Relaxed crystal structures

Ge2Ta9S6 (P-62m), relaxed in r2SCAN:
{"group": "P-62m", "cell": {"a": 10.06, "c": 3.508}, "sites": [["Ta", "6k", 0.456, 0.1865, 0.5], ["Ta", "3f", 0.5492, 0, 0], ["Ge", "2c", "1/3", "2/3", 0], ["S", "3f", 0.2906, 0, 0], ["S", "3g", 0.7321, 0, 0.5]]}

Ge3Ir2S3 (R-3), relaxed in r2SCAN:
{"group": "R-3", "cell": {"a": 11.782, "c": 7.268}, "sites": [["Ir", "3b", 0, 0, 0.5], ["Ir", "9d", 0.5, 0, 0.5], ["S", "18f", 0.1663, 0.9835, 0.3286], ["Ge", "18f", 0.0663, 0.7946, 0.1321]]}

Ge2Nb9S6 (P-62m), relaxed in r2SCAN:
{"group": "P-62m", "cell": {"a": 10.153, "c": 3.534}, "sites": [["Nb", "6k", 0.4547, 0.1868, 0.5], ["Nb", "3f", 0.5499, 0, 0], ["Ge", "2c", "1/3", "2/3", 0], ["S", "3f", 0.2975, 0, 0], ["S", "3g", 0.728, 0, 0.5]]}

Ge2Nb9S6 (P-62m), relaxed in PBEsol:
{"group": "P-62m", "cell": {"a": 10.067, "c": 3.503}, "sites": [["Nb", "6k", 0.4535, 0.186, 0.5], ["Nb", "3f", 0.5508, 0, 0], ["Ge", "2c", "1/3", "2/3", 0], ["S", "3f", 0.2984, 0, 0], ["S", "3g", 0.7293, 0, 0.5]]}

Sc7Ge2S6 (Fm-3m), relaxed in r2SCAN:
{"group": "Fm-3m", "cell": {"a": 10.593}, "sites": [["Sc", "4b", 0.5, 0.5, 0.5], ["Sc", "24d", 0, 0.25, 0.25], ["Ge", "8c", 0.25, 0.25, 0.25], ["S", "24e", 0.2549, 0, 0]]}

Sc6Ge2VS6 (Fm-3m), relaxed in r2SCAN:
{"group": "Fm-3m", "cell": {"a": 10.55}, "sites": [["V", "4b", 0.5, 0.5, 0.5], ["Sc", "24d", 0, 0.25, 0.25], ["Ge", "8c", 0.25, 0.25, 0.25], ["S", "24e", 0.2582, 0, 0]]}

Th7Ge2S6 (Fm-3m), relaxed in r2SCAN:
{"group": "Fm-3m", "cell": {"a": 11.657}, "sites": [["Th", "4b", 0.5, 0.5, 0.5], ["Th", "24d", 0, 0.25, 0.25], ["Ge", "8c", 0.25, 0.25, 0.25], ["S", "24e", 0.2488, 0, 0]]}

LaSc8Ge2S8 (P2/m), relaxed in r2SCAN:
{"group": "P2/m", "cell": {"a": 6.497, "b": 3.783, "c": 16.058, "beta": 97.57}, "sites": [["La", "1a", 0, 0, 0], ["S", "2m", 0.7154, 0, 0.1209], ["S", "2n", 0.2083, 0.5, 0.1187], ["Sc", "2m", 0.4105, 0, 0.2091], ["Sc", "2n", 0.8991, 0.5, 0.2108], ["S", "2m", 0.1065, 0, 0.3088], ["Ge", "2n", 0.603, 0.5, 0.3083], ["Sc", "2m", 0.8005, 0, 0.4032], ["Sc", "2n", 0.3061, 0.5, 0.4048], ["S", "1g", 0.5, 0, 0.5], ["S", "1f", 0, 0.5, 0.5]]}

CeSc8Ge2S8 (P2/m), relaxed in r2SCAN:
{"group": "P2/m", "cell": {"a": 6.502, "b": 3.769, "c": 15.958, "beta": 97.44}, "sites": [["Ce", "1a", 0, 0, 0], ["S", "2m", 0.7169, 0, 0.1183], ["S", "2n", 0.2085, 0.5, 0.1156], ["Sc", "2m", 0.4116, 0, 0.2071], ["Sc", "2n", 0.9014, 0.5, 0.2091], ["S", "2m", 0.1075, 0, 0.3076], ["Ge", "2n", 0.6038, 0.5, 0.3068], ["Sc", "2m", 0.8015, 0, 0.4026], ["Sc", "2n", 0.3067, 0.5, 0.4038], ["S", "1g", 0.5, 0, 0.5], ["S", "1f", 0, 0.5, 0.5]]}

Sc8ThGe2S8 (P2/m), relaxed in r2SCAN:
{"group": "P2/m", "cell": {"a": 6.504, "b": 3.762, "c": 15.882, "beta": 97.27}, "sites": [["Th", "1a", 0, 0, 0], ["S", "2m", 0.7167, 0, 0.1155], ["S", "2n", 0.2123, 0.5, 0.1134], ["Sc", "2m", 0.4112, 0, 0.2063], ["Sc", "2n", 0.9041, 0.5, 0.2093], ["S", "2m", 0.1081, 0, 0.3064], ["Ge", "2n", 0.6048, 0.5, 0.3058], ["Sc", "2m", 0.8019, 0, 0.4015], ["Sc", "2n", 0.3077, 0.5, 0.403], ["S", "1g", 0.5, 0, 0.5], ["S", "1f", 0, 0.5, 0.5]]}

Sc8ThGe2S8 (Cmcm), relaxed in r2SCAN:
{"group": "Cmcm", "cell": {"a": 3.787, "b": 12.404, "c": 31.376}, "sites": [["Th", "4c", 0, 0.7138, 0.25], ["S", "4c", 0, 0.3774, 0.25], ["S", "8f", 0, 0.0895, 0.1982], ["Ge", "8f", 0, 0.8125, 0.1544], ["S", "8f", 0, 0.5425, 0.0987], ["S", "8f", 0, 0.2702, 0.0495], ["S", "4a", 0, 0, 0], ["Sc", "8f", 0, 0.4537, 0.1753], ["Sc", "8f", 0, 0.1823, 0.1251], ["Sc", "8f", 0, 0.9036, 0.0757], ["Sc", "8f", 0, 0.6349, 0.0238]]}

Sc8ThGe2S8 (C2), relaxed in r2SCAN:
{"group": "C2", "cell": {"a": 6.511, "b": 18.924, "c": 6.589, "beta": 109.26}, "sites": [["Th", "2a", 0, 0.4049, 0], ["Sc", "2a", 0, 0.1978, 0], ["Sc", "2a", 0, 0.6024, 0], ["Sc", "2a", 0, 0.798, 0], ["Sc", "2b", 0, 0.1041, 0.5], ["Sc", "2b", 0, 0.2971, 0.5], ["Sc", "2b", 0, 0.5038, 0.5], ["Sc", "2b", 0, 0.6954, 0.5], ["Sc", "2b", 0, 0.9019, 0.5], ["Ge", "4c", 0.2594, 0.2964, 0.2578], ["S", "4c", 0.7471, 0.0991, 0.7485], ["S", "4c", 0.2492, 0.9, 0.2675], ["S", "4c", 0.7512, 0.6987, 0.7524], ["S", "4c", 0.7435, 0.5085, 0.7325]]}
